Relaxed structures: I-43d Y2C3(100) on Fm-3m BaO(100)

2 cells of Y2C3(100) on 9 of BaO(100), with [01-1] along [011]; the film is strained by +0.7% and +0.7% in the plane and +0.1% along its normal. The learned potential PET-MAD placed the film on the substrate, for up to three pairs of terminations. DFT then relaxed up to 6 Å on each side of the interface, with the rest of the substrate held and the rest of the film rigid, and the same atoms of each slab alone.

The interface (63 Ba, 72 C, 63 O and 48 Y atoms), relaxed in r2SCAN+rVV10:
246
Lattice="11.702 0 0 0 11.702 0 0 0 44.8" pbc="T T F"
Ba -0.001 3.9 7.065
Ba 3.9 3.9 7.065
Ba 7.801 3.9 7.065
Ba -0.001 7.8 7.065
Ba 3.9 7.8 7.065
Ba 7.801 7.8 7.065
Ba -0.001 11.701 7.065
Ba 3.9 11.701 7.065
Ba 7.801 11.701 7.065
O 1.946 1.942 7.203
O 5.846 1.942 7.203
O 9.747 1.942 7.203
O 1.946 5.843 7.203
O 5.846 5.843 7.203
O 9.747 5.843 7.203
O 1.946 9.743 7.203
O 5.846 9.743 7.203
O 9.747 9.743 7.203
O 3.893 0.004 9.737
O 7.794 0.004 9.737
O 11.695 0.004 9.737
O 3.893 3.905 9.737
O 7.794 3.905 9.737
O 11.695 3.905 9.737
O 3.893 7.806 9.737
O 7.794 7.806 9.737
O 11.695 7.806 9.737
Ba 1.953 1.954 9.795
Ba 5.854 1.954 9.795
Ba 9.755 1.954 9.795
Ba 1.953 5.855 9.795
Ba 5.854 5.855 9.795
Ba 9.755 5.855 9.795
Ba 1.953 9.755 9.795
Ba 5.854 9.755 9.795
Ba 9.755 9.755 9.795
Ba 0 0 12.575
Ba 3.901 0 12.575
Ba 7.801 0 12.575
O 1.95 1.95 12.575
O 5.851 1.95 12.575
O 9.752 1.95 12.575
Ba 0 3.901 12.575
Ba 3.901 3.901 12.575
Ba 7.801 3.901 12.575
O 1.95 5.851 12.575
O 5.851 5.851 12.575
O 9.752 5.851 12.575
Ba 0 7.801 12.575
Ba 3.901 7.801 12.575
Ba 7.801 7.801 12.575
O 1.95 9.752 12.575
O 5.851 9.752 12.575
O 9.752 9.752 12.575
O 0 0 15.333
O 3.901 0 15.333
O 7.801 0 15.333
Ba 1.95 1.95 15.333
Ba 5.851 1.95 15.333
Ba 9.752 1.95 15.333
O 0 3.901 15.333
O 3.901 3.901 15.333
O 7.801 3.901 15.333
Ba 1.95 5.851 15.333
Ba 5.851 5.851 15.333
Ba 9.752 5.851 15.333
O 0 7.801 15.333
O 3.901 7.801 15.333
O 7.801 7.801 15.333
Ba 1.95 9.752 15.333
Ba 5.851 9.752 15.333
Ba 9.752 9.752 15.333
Ba 0 0 18.091
Ba 3.901 0 18.091
Ba 7.801 0 18.091
O 1.95 1.95 18.091
O 5.851 1.95 18.091
O 9.752 1.95 18.091
Ba 0 3.901 18.091
Ba 3.901 3.901 18.091
Ba 7.801 3.901 18.091
O 1.95 5.851 18.091
O 5.851 5.851 18.091
O 9.752 5.851 18.091
Ba 0 7.801 18.091
Ba 3.901 7.801 18.091
Ba 7.801 7.801 18.091
O 1.95 9.752 18.091
O 5.851 9.752 18.091
O 9.752 9.752 18.091
O 3.866 7.755 20.71
Ba 1.96 1.944 20.78
Ba 5.869 1.97 20.811
O 7.929 3.975 20.841
Ba 5.924 5.738 20.78
Ba 1.915 5.798 20.81
Ba 1.874 9.757 20.768
Ba 5.845 9.759 20.824
O 3.903 0.036 20.929
O 11.687 0.082 20.942
O 0.02 3.88 20.892
O 3.816 3.865 20.906
Ba 9.79 5.869 20.869
O 7.766 11.649 20.895
Ba 9.701 1.998 20.981
O 7.872 7.835 20.979
O 11.697 7.755 20.952
Ba 9.755 9.8 20.952
Ba 3.825 7.625 23.161
O 6.037 2.099 23.337
O 5.95 5.909 23.274
O 1.92 9.845 23.271
O 5.604 9.458 23.55
Ba 7.514 0.123 23.636
Ba 7.747 7.732 23.611
Ba 0.14 0.067 23.668
Ba 4.156 3.722 23.722
Ba 0.179 3.998 23.683
Ba 3.745 11.602 23.659
O 9.697 2.001 23.798
O 2.129 5.793 23.827
O 9.726 9.934 23.805
Ba 0.062 8.03 23.903
Ba 7.736 4.088 24.001
O 2.119 1.975 24.302
O 10.139 5.904 24.291
Y 4.982 9.106 25.724
Y 9.848 2.1 25.99
Y 2.587 5.77 25.984
Y 9.404 10.191 26.001
C 6.67 10.96 26.293
C 11.611 3.457 26.471
Y 2.054 2.197 26.581
Y 10.481 5.785 26.57
C 7.126 9.738 26.572
C 3.283 10.468 26.604
C 3.915 3.928 26.683
C 0.829 4.367 26.816
C 8.705 4.015 26.898
C 11.225 8.528 26.977
C 4.597 2.859 27.113
C 7.997 5.133 27.099
C 9.955 8.149 27.098
C 2.336 11.257 27.084
Y 4.931 0.424 27.247
C 4.095 7.489 27.194
Y 7.704 7.578 27.277
C 9.355 0.246 27.642
Y 1.776 8.661 27.713
Y 5.502 5.364 27.878
Y 0.003 11.443 27.948
Y 7.223 2.471 28.043
C 3.385 6.8 28.176
C 9.489 1.179 28.6
Y 10.898 3.2 28.997
Y 7.721 10.713 28.999
Y 2.007 5.001 29.065
Y 4.93 8.897 29.105
C 1.678 2.547 29.314
C 11.157 5.742 29.256
C 0.961 1.426 29.37
C 7.335 8.348 29.446
C 5.285 11.361 29.424
C 6.074 0.817 29.477
C 0.273 6.707 29.649
C 6.693 7.132 29.557
Y 10.283 8.426 29.741
C 0.601 9.914 29.729
C 6.443 3.958 29.772
Y 8.406 5.407 29.839
Y 4.41 2.593 29.898
Y 2.64 11.325 29.918
Y 10.858 0.172 31.071
Y 7.818 2.001 31.106
Y 5.041 5.97 31.109
Y 1.969 7.884 31.054
C 0.586 9.892 31.099
C 6.383 3.956 31.167
C 9.591 3.721 31.342
C 3.237 4.31 31.336
C 3.74 9.572 31.342
C 9.088 10.161 31.336
C 10.625 2.9 31.486
C 2.186 5.114 31.483
C 4.774 8.751 31.486
C 8.037 10.965 31.483
C 3.518 1.115 31.833
C 9.369 6.966 31.833
Y 1.402 2.592 31.863
Y 11.434 5.433 31.853
Y 7.253 8.443 31.863
Y 5.583 11.284 31.853
Y 5.021 3.12 33.091
Y 7.89 4.851 33.117
Y 10.872 8.971 33.091
Y 2.039 10.703 33.117
C 3.598 1.005 33.158
C 9.449 6.856 33.158
C 11.012 0.005 33.49
C 7.62 2.263 33.495
C 5.161 5.856 33.49
C 1.769 8.114 33.495
C 0.389 0.799 33.705
C 6.68 1.32 33.736
C 6.24 6.65 33.705
C 0.828 7.171 33.736
Y 10.226 2.525 33.903
C 0.644 3.912 33.888
Y 2.671 5.456 33.87
Y 4.375 8.376 33.903
C 6.495 9.762 33.888
Y 8.522 11.307 33.87
Y 5.022 0.169 35.089
Y 2.035 1.996 35.074
Y 10.873 6.02 35.089
Y 7.886 7.847 35.074
C 0.698 4.107 35.211
C 6.549 9.958 35.211
C 3.802 3.795 35.343
C 9.653 9.646 35.343
C 9.123 4.221 35.386
C 3.272 10.072 35.386
C 4.878 3.136 35.702
C 8.037 4.875 35.732
C 10.729 8.987 35.702
C 2.186 10.726 35.732
Y 5.673 5.551 35.933
Y 11.524 11.402 35.933
C 9.418 1.162 35.996
Y 7.217 2.476 35.955
C 3.567 7.013 35.996
Y 1.366 8.327 35.955
Y 10.778 3.193 37.15
Y 2.088 4.845 37.103
Y 4.927 9.044 37.15
Y 7.939 10.696 37.103
C 6.12 0.711 37.344
C 9.372 1.072 37.289
C 0.897 1.469 37.291
C 0.269 6.562 37.344
C 3.521 6.923 37.289
C 6.748 7.32 37.291
C 1.456 2.551 37.631
C 7.307 8.402 37.631
C 11.411 5.491 37.705
C 5.56 11.342 37.705

The strained slab of I-43d Y2C3(100) alone (72 C and 48 Y atoms), relaxed in r2SCAN+rVV10:
120
Lattice="11.702 0 0 0 11.702 0 0 0 25.6" pbc="T T F"
Y 9.877 2.686 6.833
Y 4.026 8.537 6.833
Y 2.992 5.411 6.918
Y 8.845 11.262 6.918
C 0.168 3.64 7.347
C 6.018 9.491 7.348
C 1.135 4.385 7.836
C 6.987 10.236 7.833
Y 5.058 0.146 8.13
Y 10.908 5.997 8.13
Y 2.125 2.076 8.151
C 4.612 2.499 8.224
C 4.178 3.753 8.218
C 8.388 5.544 8.223
Y 7.976 7.927 8.151
C 10.463 8.35 8.225
C 10.029 9.604 8.219
C 2.537 11.396 8.223
C 8.95 4.333 8.311
C 3.099 10.184 8.311
C 9.378 1.084 8.676
C 3.526 6.934 8.676
Y 7.338 2.54 8.959
Y 5.652 5.654 8.961
Y 1.487 8.391 8.959
Y 11.503 11.505 8.962
Y 10.882 3.224 10.042
Y 5.031 9.075 10.042
C 9.479 1.165 10.067
Y 2.157 5.026 10.085
C 3.629 7.016 10.067
Y 8.008 10.877 10.085
C 1.015 1.466 10.401
C 1.697 2.638 10.438
C 11.313 5.596 10.441
C 6.867 7.317 10.401
C 7.547 8.489 10.438
C 5.462 11.447 10.441
C 6.181 0.902 10.459
C 0.33 6.753 10.46
C 6.497 4.1 10.748
C 0.646 9.951 10.748
Y 4.505 2.66 10.893
Y 8.495 5.503 10.888
Y 10.356 8.511 10.893
Y 2.644 11.354 10.888
Y 10.902 0.278 12.09
Y 7.952 2.08 12.094
C 6.471 4.077 12.127
Y 5.051 6.129 12.09
Y 2.101 7.931 12.094
C 0.62 9.928 12.127
C 9.676 3.811 12.383
C 3.323 4.399 12.376
C 3.825 9.662 12.383
C 9.174 10.251 12.376
C 10.71 2.99 12.526
C 2.272 5.204 12.524
C 4.859 8.841 12.526
C 8.123 11.055 12.524
C 3.603 1.204 12.873
Y 1.487 2.682 12.903
Y 11.52 5.523 12.893
C 9.454 7.056 12.873
Y 7.338 8.533 12.903
Y 5.669 11.373 12.893
Y 5.107 3.21 14.131
Y 10.958 9.06 14.131
C 3.684 1.095 14.198
Y 7.975 4.941 14.157
C 9.535 6.946 14.198
Y 2.124 10.792 14.157
C 11.097 0.095 14.53
C 7.706 2.353 14.535
C 5.246 5.946 14.53
C 1.855 8.204 14.535
C 0.474 0.888 14.745
C 6.325 6.739 14.745
C 6.765 1.41 14.776
C 0.914 7.261 14.776
Y 10.311 2.614 14.944
C 0.729 4.001 14.928
Y 2.756 5.545 14.91
Y 4.46 8.465 14.944
C 6.58 9.852 14.928
Y 8.607 11.396 14.91
Y 5.107 0.259 16.13
Y 2.12 2.085 16.114
Y 10.958 6.11 16.13
Y 7.971 7.936 16.114
C 0.783 4.197 16.252
C 6.634 10.048 16.252
C 3.888 3.884 16.383
C 9.208 4.311 16.426
C 9.739 9.735 16.383
C 3.357 10.162 16.426
C 4.963 3.225 16.742
C 10.814 9.076 16.742
C 8.123 4.965 16.772
C 2.272 10.816 16.772
C 9.503 1.251 17.037
Y 7.302 2.566 16.995
Y 5.758 5.64 16.973
C 3.652 7.102 17.037
Y 1.451 8.417 16.995
Y 11.609 11.491 16.973
Y 2.173 4.934 18.143
Y 8.024 10.786 18.143
Y 10.863 3.282 18.19
Y 5.012 9.133 18.19
C 9.457 1.162 18.329
C 0.982 1.559 18.331
C 3.606 7.013 18.329
C 6.833 7.41 18.331
C 6.206 0.801 18.384
C 0.355 6.652 18.384
C 1.541 2.641 18.671
C 11.496 5.58 18.745
C 7.392 8.492 18.671
C 5.645 11.431 18.745

The interface (63 Ba, 72 C, 63 O and 48 Y atoms), relaxed in r2SCAN+rVV10:
246
Lattice="11.702 0 0 0 11.702 0 0 0 44.8" pbc="T T F"
Ba -0.001 3.9 6.737
Ba 3.9 3.9 6.737
Ba 7.801 3.9 6.737
Ba -0.001 7.8 6.737
Ba 3.9 7.8 6.737
Ba 7.801 7.8 6.737
Ba -0.001 11.701 6.737
Ba 3.9 11.701 6.737
Ba 7.801 11.701 6.737
O 1.946 1.942 6.875
O 5.846 1.942 6.875
O 9.747 1.942 6.875
O 1.946 5.843 6.875
O 5.846 5.843 6.875
O 9.747 5.843 6.875
O 1.946 9.743 6.875
O 5.846 9.743 6.875
O 9.747 9.743 6.875
O 3.893 0.004 9.408
O 7.794 0.004 9.408
O 11.695 0.004 9.408
O 3.893 3.905 9.408
O 7.794 3.905 9.408
O 11.695 3.905 9.408
O 3.893 7.806 9.408
O 7.794 7.806 9.408
O 11.695 7.806 9.408
Ba 1.953 1.954 9.467
Ba 5.854 1.954 9.467
Ba 9.755 1.954 9.467
Ba 1.953 5.855 9.467
Ba 5.854 5.855 9.467
Ba 9.755 5.855 9.467
Ba 1.953 9.755 9.467
Ba 5.854 9.755 9.467
Ba 9.755 9.755 9.467
Ba 0 0 12.247
Ba 3.901 0 12.247
Ba 7.801 0 12.247
O 1.95 1.95 12.247
O 5.851 1.95 12.247
O 9.752 1.95 12.247
Ba 0 3.901 12.247
Ba 3.901 3.901 12.247
Ba 7.801 3.901 12.247
O 1.95 5.851 12.247
O 5.851 5.851 12.247
O 9.752 5.851 12.247
Ba 0 7.801 12.247
Ba 3.901 7.801 12.247
Ba 7.801 7.801 12.247
O 1.95 9.752 12.247
O 5.851 9.752 12.247
O 9.752 9.752 12.247
O 0 0 15.005
O 3.901 0 15.005
O 7.801 0 15.005
Ba 1.95 1.95 15.005
Ba 5.851 1.95 15.005
Ba 9.752 1.95 15.005
O 0 3.901 15.005
O 3.901 3.901 15.005
O 7.801 3.901 15.005
Ba 1.95 5.851 15.005
Ba 5.851 5.851 15.005
Ba 9.752 5.851 15.005
O 0 7.801 15.005
O 3.901 7.801 15.005
O 7.801 7.801 15.005
Ba 1.95 9.752 15.005
Ba 5.851 9.752 15.005
Ba 9.752 9.752 15.005
Ba 0 0 17.763
Ba 3.901 0 17.763
Ba 7.801 0 17.763
O 1.95 1.95 17.763
O 5.851 1.95 17.763
O 9.752 1.95 17.763
Ba 0 3.901 17.763
Ba 3.901 3.901 17.763
Ba 7.801 3.901 17.763
O 1.95 5.851 17.763
O 5.851 5.851 17.763
O 9.752 5.851 17.763
Ba 0 7.801 17.763
Ba 3.901 7.801 17.763
Ba 7.801 7.801 17.763
O 1.95 9.752 17.763
O 5.851 9.752 17.763
O 9.752 9.752 17.763
O 4.006 3.837 20.299
O 7.673 0.037 20.407
Ba 5.771 2.008 20.449
O 0.094 11.668 20.368
Ba 9.841 1.909 20.54
Ba 2.09 5.731 20.454
Ba 9.758 5.833 20.45
O 11.684 7.783 20.492
Ba 1.903 9.778 20.471
Ba 9.752 9.775 20.512
Ba 1.982 1.956 20.556
O 11.66 3.909 20.615
O 7.872 7.739 20.624
Ba 5.831 9.723 20.639
O 7.812 3.892 20.701
Ba 5.877 5.815 20.659
O 3.887 7.912 20.671
O 3.881 11.652 20.682
O 2.072 5.783 22.902
Ba 7.64 0.269 22.98
O 9.299 10.002 23.012
O 9.702 2.05 23.104
O 2.25 2.235 23.146
Ba 0.137 7.525 23.063
O 5.807 5.797 23.248
Ba 0.159 3.631 23.338
Ba 4.021 7.645 23.411
Ba 3.223 0.058 23.542
Ba 8.098 4.18 23.465
O 5.809 9.686 23.627
Ba 7.917 8.06 23.686
O 10.082 5.718 23.881
Ba 3.659 4.217 24.112
O 1.174 9.744 24.13
Ba 10.81 11.478 24.296
O 5.512 1.048 24.438
C 1.44 6.468 25.609
Y 5.699 10.702 25.552
C 7.927 11.605 25.782
C 8.701 0.881 26.04
Y 6.371 2.334 26.032
C 2.575 6.949 25.986
Y 10.786 5.8 26.064
Y 0.993 8.924 26.105
C 3.492 10.482 26.536
C 8.153 3.821 26.601
C 5.207 4.381 26.858
C 0.371 3.999 27.169
Y 10.186 2.287 27.345
C 1.058 2.877 27.329
C 8.964 4.57 27.285
Y 1.548 0.488 27.445
Y 7.116 6.2 27.356
Y 4.24 8.039 27.43
C 2.664 9.956 27.423
C 6.702 8.559 27.485
C 11.286 10.443 27.53
C 4.701 5.324 27.622
C 10.862 11.697 27.578
C 6.292 9.779 27.854
C 11.452 7.072 28.009
C 5.886 1.554 28.099
Y 1.914 5.792 28.147
Y 9.534 8.661 28.12
Y 3.755 2.842 28.26
Y 7.776 11.691 28.262
Y 7.27 3.401 29.298
Y 10.133 5.221 29.335
C 11.601 7.286 29.321
Y 4.386 10.971 29.254
C 5.761 1.348 29.429
Y 1.376 9.302 29.36
C 2.55 1.107 29.682
C 9.028 1.647 29.701
C 9.779 2.778 29.701
C 7.556 5.87 29.688
C 8.367 6.96 29.716
C 3.119 7.458 29.676
C 3.887 8.588 29.741
C 1.839 11.663 29.736
C 2.852 4.236 30.039
C 8.777 10.082 30.043
Y 10.715 11.589 30.132
Y 0.83 2.87 30.162
Y 4.816 5.727 30.174
Y 6.679 8.67 30.162
Y 7.295 0.491 31.34
Y 1.444 6.342 31.34
Y 4.251 2.26 31.35
C 2.827 4.288 31.414
Y 10.102 8.111 31.35
C 8.678 10.139 31.414
C 11.365 4.603 31.65
C 5.514 10.454 31.65
C 6.017 4.015 31.656
C 0.166 9.866 31.656
C 7.051 3.194 31.799
C 10.314 5.408 31.797
C 1.2 9.045 31.799
C 4.463 11.259 31.797
C 11.646 1.409 32.147
C 5.795 7.26 32.147
Y 9.53 2.886 32.176
Y 7.86 5.726 32.166
Y 3.679 8.737 32.176
Y 2.009 11.578 32.166
Y 1.425 3.402 33.413
Y 4.298 5.164 33.383
Y 7.276 9.253 33.413
Y 10.149 11.015 33.383
C 0.05 1.26 33.48
C 5.901 7.111 33.48
C 7.397 0.235 33.783
C 8.468 1.072 33.789
C 4.037 2.668 33.814
C 1.546 6.086 33.783
C 2.617 6.923 33.789
C 9.888 8.519 33.814
C 3.167 1.645 34.014
C 9.018 7.496 34.014
Y 6.663 2.78 34.068
Y 0.812 8.631 34.068
Y 10.754 5.672 34.358
Y 4.903 11.523 34.358
C 8.464 4.195 34.821
C 2.613 10.046 34.821
Y 1.441 0.585 35.361
Y 10.055 2.256 35.4
Y 7.292 6.436 35.361
Y 4.204 8.107 35.4
C 0.265 3.847 35.733
C 6.115 9.698 35.733
C 6.02 1.712 36.047
C 9.051 4.71 35.969
C 4.357 5.325 36
C 0.169 7.563 36.047
C 3.2 10.561 35.969
C 10.208 11.176 36
C 1.423 3.272 36.086
Y 1.959 5.782 36.15
C 7.274 9.123 36.086
Y 7.81 11.633 36.15
Y 3.795 2.856 36.2
Y 9.646 8.707 36.2
C 5.515 4.823 36.303
C 11.366 10.674 36.303
C 5.529 1 37.026
C 11.38 6.851 37.026
Y 7.321 3.451 37.127
Y 1.47 9.302 37.127
C 8.9 1.584 37.609
C 3.049 7.435 37.609
Y 10.532 4.749 37.65
Y 4.681 10.6 37.65
C 9.579 2.556 38.047
C 3.728 8.407 38.047

The strained slab of I-43d Y2C3(100) alone (72 C and 48 Y atoms), relaxed in r2SCAN+rVV10:
120
Lattice="11.702 0 0 0 11.702 0 0 0 25.92" pbc="T T F"
C 7.456 0.778 6.644
C 1.605 6.629 6.645
C 8.498 1.376 7.039
C 2.647 7.227 7.039
Y 11.082 5.829 7.281
Y 5.231 11.68 7.281
Y 6.56 3.017 7.454
Y 0.709 8.868 7.454
C 9.077 4.862 7.864
C 3.226 10.713 7.864
Y 10.101 2.471 8.564
C 8.245 4.171 8.609
Y 4.249 8.322 8.564
C 2.393 10.022 8.608
Y 1.356 0.603 8.653
C 0.934 3.011 8.708
C 5.195 4.725 8.737
Y 7.207 6.454 8.653
C 6.785 8.861 8.708
C 11.046 10.575 8.738
C 10.624 0.111 8.78
C 0.326 4.188 8.792
C 4.773 5.962 8.78
C 6.177 10.039 8.792
C 5.86 1.588 9.192
C 0.009 7.438 9.193
Y 7.852 0.121 9.331
Y 2.001 5.972 9.331
Y 3.678 2.843 9.437
Y 9.529 8.694 9.437
C 5.637 1.461 10.55
Y 10.08 5.248 10.535
C 11.488 7.312 10.55
Y 4.229 11.1 10.535
Y 7.126 3.455 10.597
Y 1.275 9.306 10.597
C 2.45 1.191 10.888
C 8.959 1.729 10.947
C 9.713 2.854 10.935
C 8.301 7.042 10.888
C 3.107 7.58 10.947
C 3.862 8.706 10.935
C 1.699 0.066 10.957
C 7.55 5.917 10.958
C 2.834 4.355 11.26
C 8.685 10.206 11.259
Y 0.791 2.981 11.392
Y 4.804 5.834 11.387
Y 6.642 8.832 11.392
Y 10.655 11.685 11.387
Y 7.241 0.568 12.563
Y 4.197 2.337 12.573
C 2.773 4.365 12.638
Y 1.39 6.419 12.563
Y 10.048 8.188 12.573
C 8.624 10.216 12.638
C 5.963 4.091 12.879
C 11.311 4.68 12.873
C 0.112 9.943 12.879
C 5.46 10.531 12.873
C 6.997 3.271 13.023
C 10.26 5.485 13.02
C 1.146 9.122 13.023
C 4.409 11.336 13.02
C 11.592 1.485 13.37
Y 9.476 2.963 13.4
Y 7.806 5.803 13.39
C 5.741 7.336 13.37
Y 3.625 8.814 13.4
Y 1.955 11.654 13.39
Y 1.371 3.479 14.636
Y 4.244 5.241 14.607
Y 7.222 9.33 14.636
Y 10.095 11.092 14.607
C 11.698 1.337 14.703
C 5.847 7.188 14.703
C 7.343 0.312 15.006
C 8.414 1.149 15.013
C 3.983 2.745 15.037
C 1.492 6.163 15.006
C 2.563 7 15.013
C 9.834 8.596 15.037
C 3.113 1.722 15.238
C 8.964 7.573 15.238
Y 6.609 2.857 15.291
Y 0.758 8.708 15.291
Y 10.7 5.749 15.581
Y 4.849 11.6 15.581
C 8.41 4.272 16.044
C 2.559 10.123 16.044
Y 1.387 0.662 16.584
Y 10.001 2.332 16.623
Y 7.238 6.513 16.584
Y 4.15 8.183 16.623
C 0.211 3.924 16.956
C 6.062 9.775 16.956
C 8.997 4.787 17.193
C 4.303 5.402 17.223
C 3.146 10.638 17.193
C 10.154 11.252 17.223
C 5.966 1.788 17.27
C 1.369 3.349 17.309
C 0.116 7.639 17.27
C 7.22 9.2 17.309
Y 7.756 0.008 17.373
Y 3.742 2.933 17.424
Y 1.905 5.859 17.373
Y 9.592 8.784 17.424
C 5.461 4.9 17.527
C 11.312 10.751 17.527
C 5.475 1.077 18.25
C 11.326 6.928 18.25
Y 7.267 3.528 18.351
Y 1.416 9.379 18.351
C 8.847 1.661 18.832
C 2.996 7.512 18.832
Y 10.478 4.826 18.873
Y 4.627 10.677 18.873
C 9.525 2.633 19.27
C 3.674 8.484 19.27

The interface (63 Ba, 72 C, 63 O and 48 Y atoms), relaxed in r2SCAN+rVV10:
246
Lattice="11.702 0 0 0 11.702 0 0 0 44.8" pbc="T T F"
Ba -0.001 3.9 6.802
Ba 3.9 3.9 6.802
Ba 7.801 3.9 6.802
Ba -0.001 7.8 6.802
Ba 3.9 7.8 6.802
Ba 7.801 7.8 6.802
Ba -0.001 11.701 6.802
Ba 3.9 11.701 6.802
Ba 7.801 11.701 6.802
O 1.946 1.942 6.94
O 5.846 1.942 6.94
O 9.747 1.942 6.94
O 1.946 5.843 6.94
O 5.846 5.843 6.94
O 9.747 5.843 6.94
O 1.946 9.743 6.94
O 5.846 9.743 6.94
O 9.747 9.743 6.94
O 3.893 0.004 9.474
O 7.794 0.004 9.474
O 11.695 0.004 9.474
Ba 1.953 1.954 9.532
Ba 5.854 1.954 9.532
Ba 9.755 1.954 9.532
O 3.893 3.905 9.474
O 7.794 3.905 9.474
O 11.695 3.905 9.474
Ba 1.953 5.855 9.532
Ba 5.854 5.855 9.532
Ba 9.755 5.855 9.532
O 3.893 7.806 9.474
O 7.794 7.806 9.474
O 11.695 7.806 9.474
Ba 1.953 9.755 9.532
Ba 5.854 9.755 9.532
Ba 9.755 9.755 9.532
Ba 0 0 12.312
Ba 3.901 0 12.312
Ba 7.801 0 12.312
O 1.95 1.95 12.312
O 5.851 1.95 12.312
O 9.752 1.95 12.312
Ba 0 3.901 12.312
Ba 3.901 3.901 12.312
Ba 7.801 3.901 12.312
O 1.95 5.851 12.312
O 5.851 5.851 12.312
O 9.752 5.851 12.312
Ba 0 7.801 12.312
Ba 3.901 7.801 12.312
Ba 7.801 7.801 12.312
O 1.95 9.752 12.312
O 5.851 9.752 12.312
O 9.752 9.752 12.312
O 0 0 15.07
O 3.901 0 15.07
O 7.801 0 15.07
Ba 1.95 1.95 15.07
Ba 5.851 1.95 15.07
Ba 9.752 1.95 15.07
O 0 3.901 15.07
O 3.901 3.901 15.07
O 7.801 3.901 15.07
Ba 1.95 5.851 15.07
Ba 5.851 5.851 15.07
Ba 9.752 5.851 15.07
O 0 7.801 15.07
O 3.901 7.801 15.07
O 7.801 7.801 15.07
Ba 1.95 9.752 15.07
Ba 5.851 9.752 15.07
Ba 9.752 9.752 15.07
Ba 0 0 17.828
Ba 3.901 0 17.828
Ba 7.801 0 17.828
O 1.95 1.95 17.828
O 5.851 1.95 17.828
O 9.752 1.95 17.828
Ba 0 3.901 17.828
Ba 3.901 3.901 17.828
Ba 7.801 3.901 17.828
O 1.95 5.851 17.828
O 5.851 5.851 17.828
O 9.752 5.851 17.828
Ba 0 7.801 17.828
Ba 3.901 7.801 17.828
Ba 7.801 7.801 17.828
O 1.95 9.752 17.828
O 5.851 9.752 17.828
O 9.752 9.752 17.828
O 3.981 7.755 20.517
Ba 1.922 1.931 20.586
Ba 5.835 1.919 20.594
Ba 9.715 1.915 20.572
O 7.702 3.896 20.635
Ba 9.769 5.836 20.56
Ba 1.985 5.872 20.59
Ba 5.843 5.908 20.565
O 0.017 7.794 20.63
Ba 2.044 9.708 20.551
Ba 9.707 9.749 20.561
O 11.681 11.68 20.608
O 7.758 0.039 20.688
O 3.934 0.075 20.677
O 0.005 3.887 20.698
O 3.975 3.908 20.719
O 7.777 7.754 20.651
Ba 5.843 9.76 20.744
O 2.032 9.744 23.047
O 9.713 1.937 23.12
O 9.81 5.778 23.098
O 9.839 9.741 23.124
O 1.843 2.007 23.167
O 2.106 6.047 23.151
Ba 0.088 7.738 23.229
Ba 11.692 11.609 23.208
Ba 7.912 3.931 23.314
O 5.866 9.831 23.332
Ba 11.556 3.793 23.419
Ba 3.562 3.938 23.365
Ba 7.982 7.889 23.444
Ba 3.79 11.653 23.52
Ba 7.953 11.648 23.686
Ba 3.791 7.955 23.857
O 5.52 2.034 24.149
O 6.401 6.002 24.278
C 1.462 9.15 26.07
C 10.259 11.14 26.127
Y 5.261 2.419 26.167
C 7.581 3.232 26.157
C 4.39 4.896 26.2
Y 6.687 5.744 26.345
C 3.138 1.027 26.433
C 8.597 3.93 26.42
C 8.787 7.348 26.392
C 2.594 9.664 26.366
C 9.151 10.585 26.415
C 3.28 4.37 26.481
Y 10.816 8.684 26.66
Y 0.909 11.598 26.709
C 2.926 1.322 27.679
C 8.727 7.108 27.669
Y 10.226 5.09 27.838
Y 7.446 9.336 27.771
Y 4.303 10.838 27.804
Y 1.54 3.411 27.886
C 0.909 5.819 28.035
C 5.018 8.536 27.988
C 6.699 11.634 28.01
C 10.849 2.727 28.056
C 5.647 7.419 28.238
C 6.142 1.081 28.29
C 11.479 1.6 28.312
C 0.277 6.949 28.277
C 6.053 4.371 28.577
C 0.072 10.142 28.585
Y 7.929 2.81 28.656
Y 3.886 5.676 28.66
Y 2.01 8.688 28.66
Y 9.787 11.527 28.684
Y 1.483 0.466 29.836
Y 4.446 2.16 29.813
Y 7.366 6.364 29.781
C 5.864 4.273 29.867
Y 10.315 8.079 29.857
C 0.082 10.085 29.947
C 2.711 4.01 30.097
C 9.082 4.517 30.143
C 8.553 9.884 30.103
C 1.818 2.994 30.226
C 9.94 5.547 30.231
C 7.694 8.84 30.179
C 3.273 10.333 30.16
C 4.012 11.457 30.207
C 8.778 1.379 30.555
C 3.013 7.132 30.553
Y 4.987 8.608 30.63
Y 10.843 2.784 30.665
Y 0.957 5.734 30.664
Y 6.811 11.582 30.652
Y 7.415 3.377 31.848
Y 1.564 9.228 31.848
C 8.798 1.323 31.922
Y 4.37 5.146 31.858
C 2.947 7.174 31.922
Y 10.221 10.997 31.858
C 0.285 1.05 32.164
C 5.633 1.639 32.158
C 6.136 6.901 32.164
C 11.484 7.49 32.158
C 1.319 0.229 32.307
C 4.582 2.443 32.305
C 7.17 6.08 32.307
C 10.433 8.294 32.305
Y 2.087 2.8 32.618
C 0.09 4.303 32.646
Y 7.938 8.651 32.618
C 5.941 10.155 32.646
Y 9.699 5.73 32.693
Y 3.848 11.581 32.693
Y 7.358 0.426 33.893
Y 10.26 2.2 33.917
Y 1.507 6.277 33.893
Y 4.409 8.05 33.917
C 0.016 4.259 33.996
C 5.867 10.11 33.996
C 7.473 3.139 34.292
C 4.247 5.453 34.294
C 1.621 8.99 34.292
C 10.098 11.304 34.294
C 8.566 3.95 34.41
C 3.216 4.561 34.414
C 2.715 9.801 34.41
C 9.067 10.412 34.414
Y 5.024 2.853 34.575
Y 10.875 8.704 34.575
Y 6.796 5.673 34.758
Y 0.945 11.524 34.758
C 3.164 1.341 35.156
C 9.015 7.191 35.156
Y 1.632 3.305 35.781
Y 7.483 9.156 35.781
Y 10.254 5.018 35.869
Y 4.403 10.869 35.869
C 2.614 0.933 36.352
C 8.465 6.784 36.352
C 7.204 0.284 36.529
C 6.061 0.959 36.542
C 1.353 6.135 36.529
C 0.21 6.81 36.542
C 11.328 1.886 36.563
C 10.093 2.368 36.588
Y 7.779 2.785 36.637
Y 3.747 5.741 36.623
C 5.477 7.737 36.563
C 4.242 8.219 36.588
Y 1.928 8.636 36.637
Y 9.598 11.592 36.623
C 5.937 4.444 36.782
C 0.086 10.295 36.782
Y 4.362 2.186 37.67
Y 10.213 8.037 37.67
Y 1.093 0.566 37.964
C 5.597 4.24 38.04
Y 6.944 6.417 37.964
C 11.448 10.091 38.04
